Relaxed point defects in Cs4Ga4TeSe7 (P1)

Each is one defect in a periodic cell, named by the atoms that it adds and removes. Nearby atoms may have rearranged, and its site needn't be the most stable one. Unless it was free, the lattice is the bulk crystal's, which may come from another functional.

Cs in place of one Se atom (Cs13Ga12Se20Te3, charge +3), relaxed in r2SCAN:
48
Lattice="10.9407 -6.6433 -0.1057 -4.8087 4.2134 -11.4121 0.7051 13.3457 0.0255" pbc="T T T"
Te 2.22 6.255 -10.878
Te -1.357 12.817 -10.884
Te 5.502 -0.504 -10.761
Cs -1.452 6.411 -10.39
Ga 6.004 10.375 -10.397
Ga -1.014 10.34 -10.053
Cs 5.879 5.804 -9.95
Ga 2.449 3.839 -9.904
Cs 2.398 12.696 -9.87
Se 4.27 9.281 -9.252
Se -3.114 9.38 -9.298
Se 0.342 2.808 -9.232
Se 0.322 9.906 -8.068
Se 3.645 3.686 -7.808
Cs -2.603 3.642 -7.519
Ga -1.831 9.126 -7.272
Ga 5.282 9.198 -7.15
Ga 1.581 2.631 -7.145
Cs 5.531 0.735 -6.986
Cs 1.884 6.732 -6.938
Cs -1.017 13.027 -6.883
Se 6.312 7.265 -6.373
Se 1.853 0.396 -6.253
Se -1.745 6.879 -6.349
Se 8.19 3.631 -5.45
Se 5.212 10.649 -5.353
Se 0.507 3.699 -5.241
Ga 8.511 1.446 -4.452
Ga 0.945 1.507 -4.314
Ga 5.471 8.387 -4.323
Cs 4.556 3.939 -4.234
Cs 1.266 10.548 -4.195
Se 3.334 7.515 -3.654
Cs 8.211 -2.701 -3.632
Se 6.485 0.632 -3.42
Se -0.358 13.901 -3.313
Se 9.981 1.444 -2.542
Se 2.38 1.473 -2.352
Se 6.677 8.247 -2.274
Cs 8.311 4.8 -1.906
Cs 1.086 5.151 -1.632
Ga 7.947 0.641 -1.483
Ga 4.52 7.389 -1.534
Cs 4.435 -1.658 -1.429
Ga 0.366 0.607 -1.412
Se 4.754 5.161 -0.659
Se 8.308 -1.481 -0.354
Se 1.263 11.709 -0.374

Cs in place of one Se atom (Cs13Ga12Se20Te3, charge -1), loosely relaxed in r2SCAN:
48
Lattice="10.9407 -6.6433 -0.1057 -4.8087 4.2134 -11.4121 0.7051 13.3457 0.0255" pbc="T T T"
Te 5.181 -0.38 -11.403
Te 1.868 6.141 -10.866
Te -1.531 12.798 -10.882
Cs -1.971 6.413 -10.454
Ga 2.422 3.706 -10.034
Ga -1.206 10.368 -9.973
Cs 5.744 6.282 -9.897
Ga 6.953 10.638 -9.853
Cs 2.387 12.409 -9.947
Se 0.474 2.459 -9.327
Se -3.283 9.521 -9.052
Se 4.722 9.687 -9.029
Se 3.819 3.492 -8.072
Se 0.221 10.158 -8.019
Cs -1.922 3.978 -7.407
Cs 5.415 -0.082 -7.309
Ga 1.779 2.506 -7.264
Cs 2.504 7.379 -7.2
Ga -1.859 9.307 -7.118
Ga 6.366 9.457 -7.046
Cs -1.396 13.249 -6.967
Se 1.911 0.28 -6.365
Se 5.978 6.931 -6.184
Se -1.464 7.114 -6.19
Se 0.901 3.719 -5.34
Se 8.288 3.807 -5.252
Se 4.829 10.436 -5.017
Ga 1.042 1.468 -4.441
Ga 8.537 1.592 -4.361
Cs 4.641 3.976 -4.376
Ga 5.104 8.183 -4.366
Cs 1.195 10.508 -4.164
Cs 7.753 -3.039 -3.788
Se -0.329 13.881 -3.654
Se 6.441 0.662 -3.616
Se 2.962 7.254 -3.56
Se 2.377 1.436 -2.459
Se 9.819 1.614 -2.314
Se 6.384 7.94 -2.258
Cs 0.756 5.047 -1.672
Cs 4.222 -1.718 -1.558
Ga 0.256 0.518 -1.563
Ga 7.709 0.699 -1.553
Ga 4.224 7.228 -1.521
Cs 8.606 5.108 -1.255
Se 8.074 -1.484 -0.64
Se 1.291 11.693 -0.649
Se 4.449 5.033 -0.534

Cs in place of one Se atom (Cs13Ga12Se20Te3, charge +2, atomic moments summing to 0.5 μB), loosely relaxed in r2SCAN:
48
Lattice="10.9407 -6.6433 -0.1057 -4.8087 4.2134 -11.4121 0.7051 13.3457 0.0255" pbc="T T T"
Te -1.381 12.805 -10.977
Te 2.101 6.164 -10.912
Te 5.463 -0.559 -10.69
Cs -1.552 6.353 -10.254
Ga -1.034 10.361 -10.08
Cs 5.84 5.942 -9.985
Ga 6.073 10.303 -9.959
Ga 2.449 3.777 -9.906
Cs 2.377 12.677 -9.899
Se 3.97 9.317 -9.29
Se -3.151 9.453 -9.284
Se 0.357 2.753 -9.177
Se 0.299 9.956 -8.082
Se 3.681 3.65 -7.827
Ga 5.489 9.402 -7.457
Cs -2.556 3.666 -7.441
Ga -1.845 9.181 -7.273
Ga 1.617 2.625 -7.097
Cs 5.54 0.624 -7.017
Cs 2.039 6.818 -7.027
Cs -1.005 13.09 -6.919
Se 6.365 7.364 -6.543
Se -1.676 6.929 -6.356
Se 1.884 0.397 -6.195
Se 8.2 3.66 -5.424
Se 5.251 10.66 -5.443
Se 0.585 3.707 -5.179
Ga 8.539 1.474 -4.452
Ga 5.469 8.399 -4.502
Ga 0.955 1.492 -4.241
Cs 4.549 3.861 -4.237
Cs 1.322 10.58 -4.193
Se 3.345 7.467 -3.763
Cs 8.181 -2.711 -3.69
Se 6.508 0.594 -3.473
Se -0.363 13.893 -3.29
Se 9.974 1.445 -2.512
Se 6.647 8.219 -2.4
Se 2.329 1.423 -2.25
Cs 8.403 4.848 -1.726
Cs 1.063 5.089 -1.6
Ga 4.512 7.362 -1.635
Ga 7.926 0.61 -1.503
Cs 4.422 -1.662 -1.448
Ga 0.284 0.551 -1.288
Se 4.726 5.15 -0.677
Se 8.309 -1.513 -0.377
Se 1.222 11.716 -0.198

Cs in place of one Te atom (Cs13Ga12Se21Te2, charge +1), loosely relaxed in r2SCAN:
48
Lattice="10.9407 -6.6433 -0.1057 -4.8087 4.2134 -11.4121 0.7051 13.3457 0.0255" pbc="T T T"
Te -1.377 12.644 -10.92
Te 2.119 6.1 -10.767
Cs 5.227 0.588 -10.462
Ga 6.713 10.353 -10.449
Ga -0.973 10.205 -10.085
Cs 5.897 6.145 -10.01
Ga 2.328 3.613 -9.95
Cs -1.52 5.939 -9.852
Cs 2.181 12.61 -9.707
Se 4.526 9.782 -9.483
Se -3.086 9.296 -9.24
Se 0.287 2.708 -9.035
Se 7.174 -2.932 -8.301
Se 3.789 3.234 -8.039
Se 0.331 9.973 -8.048
Ga 5.794 9.52 -7.429
Ga -1.785 9.202 -7.179
Ga 1.666 2.53 -7.044
Cs 2.217 6.853 -7.036
Cs -1.229 13.652 -6.954
Cs 5.593 0.234 -6.681
Se 6.034 7.255 -6.53
Se -1.58 7.011 -6.169
Se 1.826 0.362 -5.994
Se 8.305 3.798 -5.386
Se 4.941 10.547 -5.39
Se 0.891 3.796 -5.125
Ga 5.263 8.326 -4.498
Cs 8.056 -2.658 -4.375
Ga 8.54 1.61 -4.366
Cs 4.665 4.041 -4.379
Cs 1.14 10.593 -4.317
Ga 1.032 1.618 -4.04
Se 3.183 7.438 -3.62
Se 6.424 0.851 -3.429
Se -0.361 14.199 -3.09
Se 6.596 8.151 -2.473
Se 9.899 1.463 -2.369
Se 2.346 1.534 -2.001
Cs 4.241 -1.767 -1.654
Cs 8.472 4.899 -1.659
Cs 1.141 5.206 -1.739
Ga 4.525 7.262 -1.599
Ga 7.808 0.658 -1.479
Ga 0.371 0.33 -1.175
Se 4.768 5.019 -0.691
Se 1.349 11.249 -0.738
Se 7.86 -1.62 -0.647

Cs in place of one Te atom (Cs13Ga12Se21Te2, charge +3), relaxed in r2SCAN:
48
Lattice="10.9407 -6.6433 -0.1057 -4.8087 4.2134 -11.4121 0.7051 13.3457 0.0255" pbc="T T T"
Te -1.496 12.644 -10.917
Te 2.202 6.129 -10.76
Cs 5.34 0.185 -10.748
Ga -1.119 10.16 -10.132
Ga 2.404 3.638 -9.954
Ga 6.811 9.752 -10.002
Cs -1.342 5.992 -9.771
Cs 2.12 12.57 -9.758
Cs 5.857 5.678 -9.741
Se 4.585 9.704 -9.383
Se -3.177 9.132 -9.289
Se 0.32 2.684 -9.152
Se 7.286 -2.956 -8.152
Se 0.248 9.925 -8.15
Se 3.762 3.269 -7.973
Ga -1.851 9.144 -7.224
Ga 5.81 9.559 -7.21
Ga 1.617 2.552 -7.115
Cs 2.225 6.85 -7.028
Cs -1.206 13.564 -7.016
Cs 5.599 0.362 -6.705
Se 6.09 7.32 -6.415
Se -1.574 6.999 -6.144
Se 1.799 0.373 -6.05
Se 8.234 3.799 -5.482
Se 4.974 10.652 -5.271
Se 0.745 3.821 -5.206
Cs 1.108 10.461 -4.576
Ga 8.546 1.658 -4.373
Cs 4.639 4.075 -4.386
Ga 5.268 8.391 -4.394
Cs 8.014 -2.621 -4.284
Ga 0.997 1.685 -4.211
Se 3.171 7.509 -3.619
Se 6.477 0.852 -3.381
Se -0.384 14.026 -3.228
Se 9.952 1.658 -2.396
Se 6.574 8.195 -2.361
Se 2.339 1.576 -2.092
Ga 0.591 0.106 -1.785
Cs 1.036 5.343 -1.785
Cs 8.278 4.869 -1.669
Ga 4.464 7.283 -1.58
Cs 4.503 -1.73 -1.524
Ga 7.934 0.722 -1.471
Se 4.641 5.018 -0.737
Se 8.158 -1.547 -0.582
Se 1.449 11.453 -0.564

Cs in place of one Te atom (Cs13Ga12Se21Te2, charge -1), relaxed in r2SCAN:
48
Lattice="10.9407 -6.6433 -0.1057 -4.8087 4.2134 -11.4121 0.7051 13.3457 0.0255" pbc="T T T"
Te 1.895 6.176 -10.903
Te -1.371 12.679 -10.845
Cs 5.094 1.087 -10.306
Ga 2.208 3.714 -10.097
Cs 5.91 6.428 -10.109
Cs -1.878 5.531 -10.036
Ga -0.937 10.221 -10
Ga 6.371 10.89 -9.928
Cs 2.334 12.401 -9.793
Se 0.256 2.612 -9.228
Se -2.996 9.259 -9.167
Se 4.299 9.404 -9.085
Se 3.706 3.559 -8.181
Se 0.385 10.057 -7.971
Se 7.227 -3.331 -7.853
Ga 1.674 2.563 -7.258
Ga 5.777 9.255 -7.225
Cs 2.263 6.974 -7.085
Ga -1.691 9.194 -7.117
Cs -1.215 13.558 -6.997
Cs 5.696 -0.186 -6.786
Se 1.981 0.35 -6.381
Se 5.98 6.985 -6.289
Se -1.477 6.988 -6.163
Se 0.891 3.763 -5.338
Se 8.445 3.803 -5.317
Se 4.877 10.384 -5.202
Cs 4.68 3.942 -4.5
Ga 8.625 1.586 -4.373
Cs 8.133 -2.834 -4.338
Ga 1.164 1.508 -4.347
Ga 5.224 8.178 -4.35
Cs 1.255 10.747 -4.051
Se 6.467 0.847 -3.584
Se -0.247 14.034 -3.598
Se 3.115 7.345 -3.479
Se 2.694 1.464 -2.551
Se 9.909 1.454 -2.312
Se 6.574 8.122 -2.327
Cs 1.244 4.821 -1.848
Cs 4.098 -1.783 -1.636
Ga 7.726 0.729 -1.557
Cs 8.688 5.089 -1.565
Ga 4.491 7.23 -1.493
Ga 0.284 1.12 -1.268
Se 7.697 -1.556 -0.788
Se 4.814 5.023 -0.586
Se 1.269 12.034 -0.389

Cs in place of one Te atom (Cs13Ga12Se21Te2, charge -3), relaxed in r2SCAN:
48
Lattice="10.9407 -6.6433 -0.1057 -4.8087 4.2134 -11.4121 0.7051 13.3457 0.0255" pbc="T T T"
Te 1.895 6.185 -11.202
Te -1.508 12.81 -10.881
Cs 4.998 1.064 -10.219
Ga 2.98 3.709 -10.104
Cs -1.711 5.354 -10.117
Ga 6.068 10.822 -10.108
Ga -1.12 10.353 -9.972
Cs 2.318 12.252 -9.881
Cs 5.764 5.966 -9.815
Se 0.78 2.506 -9.356
Se -3.148 9.404 -9.08
Se 4.193 9.096 -9.046
Se 6.998 -3.007 -8.034
Se 0.306 10.111 -8.027
Se 4.1 3.31 -7.271
Ga 1.914 2.442 -7.229
Cs 2.201 6.651 -7.171
Ga 5.713 9.287 -7.249
Ga -1.744 9.279 -7.103
Cs -1.073 13.927 -7.118
Cs 5.431 0 -6.659
Se 1.765 0.144 -6.358
Se -1.49 7.047 -6.237
Se 6.19 7.103 -6.211
Se 0.602 3.586 -5.506
Se 8.561 3.886 -5.251
Se 4.835 10.4 -5.192
Cs 7.949 -2.97 -4.616
Ga 1.021 1.434 -4.39
Ga 8.724 1.629 -4.373
Ga 5.195 8.205 -4.331
Cs 4.948 4.056 -4.009
Cs 1.312 10.818 -3.911
Se 6.581 0.851 -3.642
Se 3.053 7.343 -3.575
Se -0.359 14.041 -3.449
Se 2.656 1.441 -2.678
Se 10.045 1.519 -2.356
Se 6.457 8.062 -2.261
Cs 0.908 4.813 -2.11
Cs 4.496 -1.64 -1.592
Ga 7.886 0.543 -1.614
Ga 4.3 7.262 -1.498
Se 8.119 -1.795 -1.366
Cs 8.711 4.936 -1.433
Ga 0.347 1.142 -1.217
Se 4.508 5.065 -0.549
Se 1.347 12.041 -0.38

Cs in place of one Te atom (Cs13Ga12Se21Te2, charge +2, atomic moments summing to 0.5 μB), relaxed in r2SCAN:
48
Lattice="10.9407 -6.6433 -0.1057 -4.8087 4.2134 -11.4121 0.7051 13.3457 0.0255" pbc="T T T"
Te -1.415 12.678 -10.97
Te 2.166 6.1 -10.735
Cs 5.292 0.479 -10.51
Ga 6.712 10.144 -10.355
Ga -1.025 10.227 -10.113
Ga 2.33 3.6 -9.931
Cs 5.88 5.927 -9.931
Cs -1.411 6.032 -9.789
Cs 2.137 12.629 -9.7
Se 4.507 9.765 -9.519
Se -3.121 9.315 -9.252
Se 0.271 2.734 -9.006
Se 7.157 -2.816 -8.324
Se 0.298 9.986 -8.09
Se 3.781 3.203 -8.018
Ga 5.774 9.582 -7.42
Ga -1.812 9.218 -7.191
Ga 1.654 2.524 -7.025
Cs 2.174 6.843 -7.036
Cs -1.226 13.596 -6.969
Cs 5.574 0.301 -6.645
Se 6.05 7.328 -6.576
Se -1.598 7.032 -6.168
Se 1.813 0.358 -5.952
Se 8.313 3.818 -5.389
Se 4.939 10.598 -5.395
Se 0.882 3.787 -5.09
Ga 5.271 8.362 -4.525
Ga 8.543 1.633 -4.357
Cs 4.698 4.077 -4.401
Cs 1.135 10.535 -4.387
Cs 8.072 -2.616 -4.311
Ga 1.02 1.62 -4.038
Se 3.195 7.462 -3.666
Se 6.442 0.879 -3.384
Se -0.377 14.085 -3.11
Se 6.598 8.155 -2.506
Se 9.915 1.501 -2.367
Se 2.305 1.531 -1.94
Cs 1.159 5.294 -1.767
Cs 4.339 -1.755 -1.664
Cs 8.361 4.853 -1.671
Ga 4.521 7.283 -1.634
Ga 7.847 0.662 -1.45
Ga 0.412 0.202 -1.347
Se 4.735 5.046 -0.711
Se 1.408 11.242 -0.653
Se 7.912 -1.622 -0.615

Cs in place of one Te atom (Cs13Ga12Se21Te2, charge -2, atomic moments summing to 0.6 μB), loosely relaxed in r2SCAN:
48
Lattice="10.9407 -6.6433 -0.1057 -4.8087 4.2134 -11.4121 0.7051 13.3457 0.0255" pbc="T T T"
Te 2.04 6.079 -10.964
Te -1.432 12.73 -10.878
Cs 5.083 1.001 -10.225
Ga 2.636 3.554 -10.096
Cs -1.74 5.523 -10.065
Ga 6.154 10.795 -10.126
Ga -1.03 10.282 -9.989
Cs 5.813 6.014 -9.879
Cs 2.386 12.256 -9.889
Se 0.511 2.498 -9.339
Se 4.235 9.127 -9.085
Se -3.087 9.352 -9.128
Se 7.047 -3.012 -7.978
Se 0.335 10.082 -7.995
Se 3.913 3.388 -7.691
Ga 1.741 2.479 -7.254
Ga 5.733 9.297 -7.267
Cs 2.206 6.802 -7.081
Ga -1.737 9.259 -7.11
Cs -1.187 13.8 -7.068
Cs 5.464 0.061 -6.619
Se 1.769 0.21 -6.407
Se -1.53 7.038 -6.204
Se 6.134 7.079 -6.245
Se 0.695 3.663 -5.43
Se 8.497 3.876 -5.284
Se 4.838 10.395 -5.211
Cs 7.99 -2.864 -4.519
Ga 1.069 1.455 -4.377
Ga 8.701 1.646 -4.356
Cs 4.777 4.061 -4.286
Ga 5.211 8.201 -4.343
Cs 1.267 10.778 -4.002
Se 6.567 0.92 -3.533
Se 3.09 7.325 -3.539
Se -0.322 14.076 -3.475
Se 2.722 1.434 -2.697
Se 10.055 1.525 -2.349
Se 6.513 8.054 -2.295
Cs 1.003 4.812 -1.969
Cs 4.364 -1.723 -1.604
Ga 7.921 0.611 -1.57
Cs 8.702 4.981 -1.488
Ga 4.389 7.209 -1.5
Ga 0.404 1.088 -1.223
Se 8.08 -1.719 -1.143
Se 4.656 5.005 -0.562
Se 1.378 11.977 -0.408

Ga in place of one Se atom (Cs12Ga13Se20Te3, charge +1), relaxed in r2SCAN:
48
Lattice="10.9407 -6.6433 -0.1057 -4.8087 4.2134 -11.4121 0.7051 13.3457 0.0255" pbc="T T T"
Te 2.164 5.457 -11.183
Te 5.149 -0.141 -11.104
Te -1.44 12.855 -10.911
Cs -1.603 5.996 -9.961
Ga -1.001 10.412 -9.998
Ga 6.205 10.538 -10.041
Ga 2.3 3.201 -9.846
Cs 5.815 6.041 -9.826
Cs 2.261 12.619 -9.654
Se -3.074 9.413 -9.241
Se 4.232 9.537 -9.161
Se 0.153 2.717 -8.872
Se 6.958 -2.77 -8.193
Se 0.325 10.174 -7.977
Se 3.719 3.516 -7.882
Ga -1.76 9.23 -7.214
Ga 5.685 9.538 -7.193
Cs 5.659 0.476 -7.1
Cs 2.255 6.9 -7.1
Ga 1.645 2.663 -6.976
Cs -1.175 13.499 -7.029
Se -1.412 6.989 -6.396
Se 6.192 7.359 -6.285
Se 1.979 0.438 -6.078
Se 8.257 3.641 -5.337
Se 4.864 10.647 -5.223
Se 0.876 3.896 -5.054
Cs 8.099 -2.861 -4.762
Ga 8.697 1.409 -4.498
Ga 5.301 8.455 -4.311
Cs 1.184 10.583 -4.315
Ga 1.046 1.636 -4.224
Cs 4.643 3.836 -4.21
Se 6.719 0.293 -3.671
Se 3.28 7.398 -3.536
Se -0.387 14.064 -3.512
Se 10.121 1.32 -2.545
Se 6.636 8.423 -2.265
Se 2.313 1.589 -2.158
Ga 8.211 0.042 -1.775
Cs 8.409 4.864 -1.683
Cs 4.222 -1.556 -1.578
Cs 1.256 5.105 -1.558
Ga 0.134 0.806 -1.49
Ga 4.569 7.409 -1.486
Se 4.88 5.202 -0.524
Se 1.032 11.981 -0.461
Ga 8.277 -2.144 -0.346

Ga in place of one Se atom (Cs12Ga13Se20Te3, charge +3), relaxed in r2SCAN:
48
Lattice="10.9407 -6.6433 -0.1057 -4.8087 4.2134 -11.4121 0.7051 13.3457 0.0255" pbc="T T T"
Te 2.093 6.242 -10.87
Te -1.445 12.876 -10.807
Te 5.522 -0.458 -10.747
Ga 6.245 10.431 -10.323
Ga 2.329 3.79 -10.013
Cs -1.536 6.253 -10.009
Cs 5.789 5.708 -9.909
Ga -1.008 10.386 -9.9
Cs 2.387 12.738 -9.835
Se 4.512 9.222 -9.328
Ga -1.783 15.4 -9.334
Se 0.147 2.878 -9.193
Se -3.099 9.429 -9.189
Se 3.528 3.548 -7.945
Se 0.332 10.09 -7.924
Ga 5.401 9.094 -7.164
Ga 1.467 2.631 -7.111
Ga -1.807 9.221 -7.149
Cs 5.557 0.655 -6.96
Cs 1.926 6.767 -6.94
Cs -1.145 13.232 -6.568
Se -1.677 6.98 -6.252
Se 6.078 7.063 -6.278
Se 1.802 0.409 -6.22
Se 5.158 10.574 -5.408
Se 8.188 3.735 -5.349
Se 0.648 3.771 -5.156
Ga 8.535 1.54 -4.388
Cs 4.529 4.03 -4.278
Ga 5.344 8.355 -4.305
Ga 1.059 1.58 -4.241
Cs 1.215 10.586 -4.214
Cs 8.134 -2.625 -4.091
Se 3.217 7.558 -3.521
Se 6.461 0.739 -3.449
Se -0.237 13.993 -3.173
Se 9.951 1.504 -2.429
Se 2.547 1.611 -2.301
Se 6.64 8.299 -2.295
Cs 8.282 4.879 -1.808
Cs 4.501 -1.608 -1.618
Cs 1.033 5.131 -1.57
Ga 7.878 0.674 -1.493
Ga 4.523 7.445 -1.49
Ga 0.55 0.767 -1.352
Se 8.139 -1.523 -0.485
Se 4.733 5.266 -0.524
Se 1.591 11.846 -0.339

Ga in place of one Se atom (Cs12Ga13Se20Te3, charge -1), loosely relaxed in r2SCAN:
48
Lattice="10.9407 -6.6433 -0.1057 -4.8087 4.2134 -11.4121 0.7051 13.3457 0.0255" pbc="T T T"
Te 5.29 -0.341 -10.969
Te 2.02 5.845 -11.016
Te -1.551 12.78 -10.952
Ga 2.467 3.276 -10.17
Ga -1.079 10.372 -9.972
Ga 6.401 10.517 -10.01
Cs -1.652 5.96 -9.887
Cs 5.723 5.951 -9.852
Cs 2.286 12.653 -9.842
Se 4.366 9.509 -9.172
Se -3.113 9.376 -9.133
Se 0.213 2.698 -9.044
Se 7.1 -2.986 -8.077
Se 3.769 3.458 -7.957
Se 0.29 10.252 -7.97
Ga 1.666 2.65 -7.161
Cs 2.261 6.876 -7.226
Ga 5.749 9.416 -7.183
Ga -1.767 9.282 -7.109
Cs -1.184 13.655 -7.09
Cs 5.699 0.379 -6.983
Se 6.124 7.192 -6.299
Se 1.946 0.414 -6.178
Se -1.349 7.094 -6.202
Se 8.261 3.761 -5.282
Se 0.826 3.827 -5.184
Se 4.903 10.529 -5.211
Cs 8.049 -2.796 -4.58
Ga 1.038 1.604 -4.295
Ga 8.734 1.565 -4.288
Ga 5.216 8.292 -4.339
Cs 1.221 10.642 -4.325
Cs 4.643 3.791 -4.241
Se 3.136 7.306 -3.616
Se 6.787 0.47 -3.453
Se -0.362 14.007 -3.49
Se 10.205 1.737 -2.401
Se 6.495 8.184 -2.3
Se 2.324 1.57 -2.235
Cs 1.027 5.091 -1.575
Ga 0.186 0.721 -1.459
Cs 8.39 4.839 -1.51
Ga 4.398 7.276 -1.537
Cs 4.324 -1.546 -1.445
Ga 8.396 0.251 -1.413
Ga 8.087 -2.295 -0.837
Se 4.7 5.096 -0.522
Se 1.203 11.893 -0.444

Ga in place of one Se atom (Cs12Ga13Se20Te3, charge -3), loosely relaxed in r2SCAN:
48
Lattice="10.9407 -6.6433 -0.1057 -4.8087 4.2134 -11.4121 0.7051 13.3457 0.0255" pbc="T T T"
Te 5.013 0.331 -11.413
Te 1.945 5.758 -11.048
Te -1.475 12.765 -10.977
Ga 2.615 3.247 -10.103
Ga -1.045 10.345 -9.993
Cs 5.704 5.98 -9.935
Cs 2.392 12.582 -9.856
Cs -1.811 5.69 -9.801
Ga 6.51 10.904 -9.791
Se -3.085 9.384 -9.13
Se 4.412 9.376 -9.088
Se 0.341 2.598 -9.025
Se 0.354 10.232 -8.011
Se 3.857 3.508 -7.835
Se 7.379 -3.394 -7.725
Cs 2.265 6.909 -7.265
Cs 5.668 0.198 -7.238
Ga 5.886 9.238 -7.212
Ga 1.741 2.663 -7.114
Ga -1.721 9.336 -7.126
Cs -1.136 13.561 -7.05
Se 5.999 6.954 -6.308
Se -1.362 7.144 -6.221
Se 2.037 0.447 -6.084
Se 8.397 3.886 -5.305
Se 0.838 3.894 -5.207
Se 4.957 10.399 -5.213
Cs 8.101 -2.666 -4.381
Ga 5.221 8.165 -4.388
Ga 1.034 1.684 -4.26
Ga 8.684 1.659 -4.342
Cs 4.69 3.872 -4.256
Cs 1.248 10.696 -4.221
Se 6.637 0.689 -3.652
Se 3.099 7.314 -3.583
Se -0.382 14.073 -3.579
Se 10.107 1.719 -2.421
Se 6.548 7.958 -2.375
Se 2.257 1.772 -2.187
Cs 4.21 -1.444 -1.67
Ga 8.184 0.164 -1.562
Cs 1.028 5.257 -1.587
Ga 4.43 7.205 -1.556
Ga 0.031 0.937 -1.431
Cs 8.486 4.833 -1.345
Ga 7.725 -2.262 -0.838
Se 4.684 5.03 -0.523
Se 1.169 12.112 -0.516

Ga in place of one Se atom (Cs12Ga13Se20Te3, charge -2, atomic moments summing to 0.4 μB), loosely relaxed in r2SCAN:
48
Lattice="10.9407 -6.6433 -0.1057 -4.8087 4.2134 -11.4121 0.7051 13.3457 0.0255" pbc="T T T"
Te 4.996 0.051 -11.238
Te 2 5.736 -11.05
Te -1.511 12.771 -10.963
Ga 2.501 3.239 -10.083
Ga -1.055 10.347 -10.001
Cs 5.724 6.013 -9.914
Ga 6.57 10.798 -9.89
Cs -1.768 5.779 -9.823
Cs 2.31 12.608 -9.822
Se -3.096 9.368 -9.15
Se 4.457 9.478 -9.133
Se 0.279 2.628 -9.032
Se 0.333 10.228 -8.011
Se 3.794 3.487 -7.904
Se 7.333 -3.293 -7.823
Cs 5.657 0.182 -7.22
Cs 2.279 6.932 -7.248
Ga 5.864 9.299 -7.205
Ga 1.691 2.661 -7.111
Ga -1.739 9.323 -7.141
Cs -1.166 13.598 -7.051
Se 6.035 7.035 -6.29
Se -1.38 7.126 -6.232
Se 1.995 0.448 -6.108
Se 8.362 3.865 -5.316
Se 0.819 3.884 -5.195
Se 4.946 10.453 -5.225
Cs 8.061 -2.701 -4.413
Ga 8.681 1.645 -4.37
Ga 5.218 8.228 -4.363
Ga 1.025 1.668 -4.259
Cs 4.649 3.841 -4.293
Cs 1.242 10.684 -4.234
Se 6.635 0.658 -3.646
Se 3.117 7.307 -3.581
Se -0.391 14.071 -3.55
Se 10.087 1.663 -2.424
Se 6.526 8.121 -2.322
Se 2.26 1.706 -2.186
Cs 4.322 -1.5 -1.562
Ga 8.16 0.231 -1.616
Cs 1.015 5.166 -1.56
Ga 4.424 7.247 -1.542
Ga 0.075 0.83 -1.442
Cs 8.481 4.884 -1.404
Ga 8.136 -2.149 -0.727
Se 4.71 5.061 -0.539
Se 1.202 11.996 -0.538

Ga in place of one Te atom (Cs12Ga13Se21Te2, charge +1), relaxed in r2SCAN:
48
Lattice="10.9407 -6.6433 -0.1057 -4.8087 4.2134 -11.4121 0.7051 13.3457 0.0255" pbc="T T T"
Te -1.395 12.703 -10.954
Te 2.149 6.156 -10.84
Ga 6.795 9.93 -10.546
Ga 5.293 -0.938 -10.142
Ga -0.983 10.28 -10.079
Cs -1.476 6.124 -9.959
Ga 2.388 3.718 -9.868
Cs 5.874 5.787 -9.947
Cs 2.29 12.874 -9.893
Se 4.546 9.845 -9.624
Se -3.061 9.297 -9.244
Se 0.277 2.869 -9.013
Se 7.079 -2.672 -8.491
Se 0.356 10.08 -8.059
Se 3.685 3.59 -7.817
Ga 5.755 9.671 -7.473
Ga -1.748 9.207 -7.206
Cs 2.16 6.904 -7.073
Ga 1.589 2.69 -6.978
Cs -1.161 13.489 -6.952
Cs 5.605 0.619 -6.86
Se 6.099 7.444 -6.629
Se -1.518 7 -6.232
Se 1.83 0.473 -6.028
Se 4.906 10.68 -5.466
Se 8.26 3.722 -5.39
Se 0.736 3.817 -5.009
Ga 5.216 8.427 -4.569
Ga 8.598 1.528 -4.388
Cs 1.171 10.593 -4.404
Cs 8.02 -2.702 -4.336
Cs 4.509 3.842 -4.169
Ga 0.958 1.597 -4.054
Se 3.176 7.429 -3.707
Se 6.539 0.649 -3.434
Se -0.411 14.057 -3.143
Se 6.533 8.243 -2.533
Se 9.972 1.451 -2.403
Se 2.269 1.482 -2.003
Cs 8.383 4.856 -1.757
Ga 4.474 7.311 -1.656
Cs 4.395 -1.666 -1.532
Ga 7.924 0.573 -1.451
Cs 0.992 5.081 -1.522
Ga 0.262 0.376 -1.186
Se 1.41 11.188 -0.877
Se 4.75 5.095 -0.699
Se 8.162 -1.606 -0.399

Ga in place of one Te atom (Cs12Ga13Se21Te2, charge +3), relaxed in r2SCAN:
48
Lattice="10.9407 -6.6433 -0.1057 -4.8087 4.2134 -11.4121 0.7051 13.3457 0.0255" pbc="T T T"
Te 2.148 5.849 -10.891
Te -1.342 12.807 -10.834
Ga 2.465 3.426 -9.966
Ga 6.536 9.832 -10.033
Ga -0.992 10.322 -9.969
Cs 5.875 5.73 -9.766
Cs -1.457 6.065 -9.795
Cs 2.379 12.542 -9.394
Se -3.06 9.327 -9.195
Se 4.43 9.408 -9.184
Se 0.376 2.594 -9.106
Se 7.22 -3.036 -8.285
Se 3.818 3.303 -7.976
Se 0.36 10.075 -7.974
Ga 5.861 9.435 -7.17
Cs 5.711 0.354 -7.056
Ga 1.685 2.611 -7.067
Cs 2.331 6.897 -7.059
Ga -1.765 9.273 -7.15
Cs -1.127 13.535 -7.035
Se 6.252 7.245 -6.273
Se -1.455 7.078 -6.203
Se 1.875 0.495 -5.863
Se 8.316 3.823 -5.335
Se 0.855 4.011 -5.244
Se 5.108 10.634 -5.245
Cs 8.108 -2.421 -4.631
Ga 8.601 1.618 -4.394
Cs 1.23 10.441 -4.403
Cs 4.656 3.978 -4.324
Ga 5.445 8.419 -4.337
Ga 0.932 1.896 -4.18
Se 6.521 0.708 -3.505
Se 3.422 7.498 -3.465
Se -0.619 14.363 -3.465
Se 9.98 1.486 -2.404
Se 6.783 8.267 -2.228
Se 2.014 1.785 -1.957
Ga 0.073 0.562 -1.65
Ga 7.95 0.5 -1.59
Cs 8.258 4.709 -1.65
Cs 4.422 -1.651 -1.474
Cs 1.134 5.313 -1.521
Ga 4.622 7.336 -1.382
Ga 8.446 -4.535 -1.078
Se 0.978 11.751 -0.715
Se 8.271 -1.806 -0.636
Se 4.81 5.104 -0.527
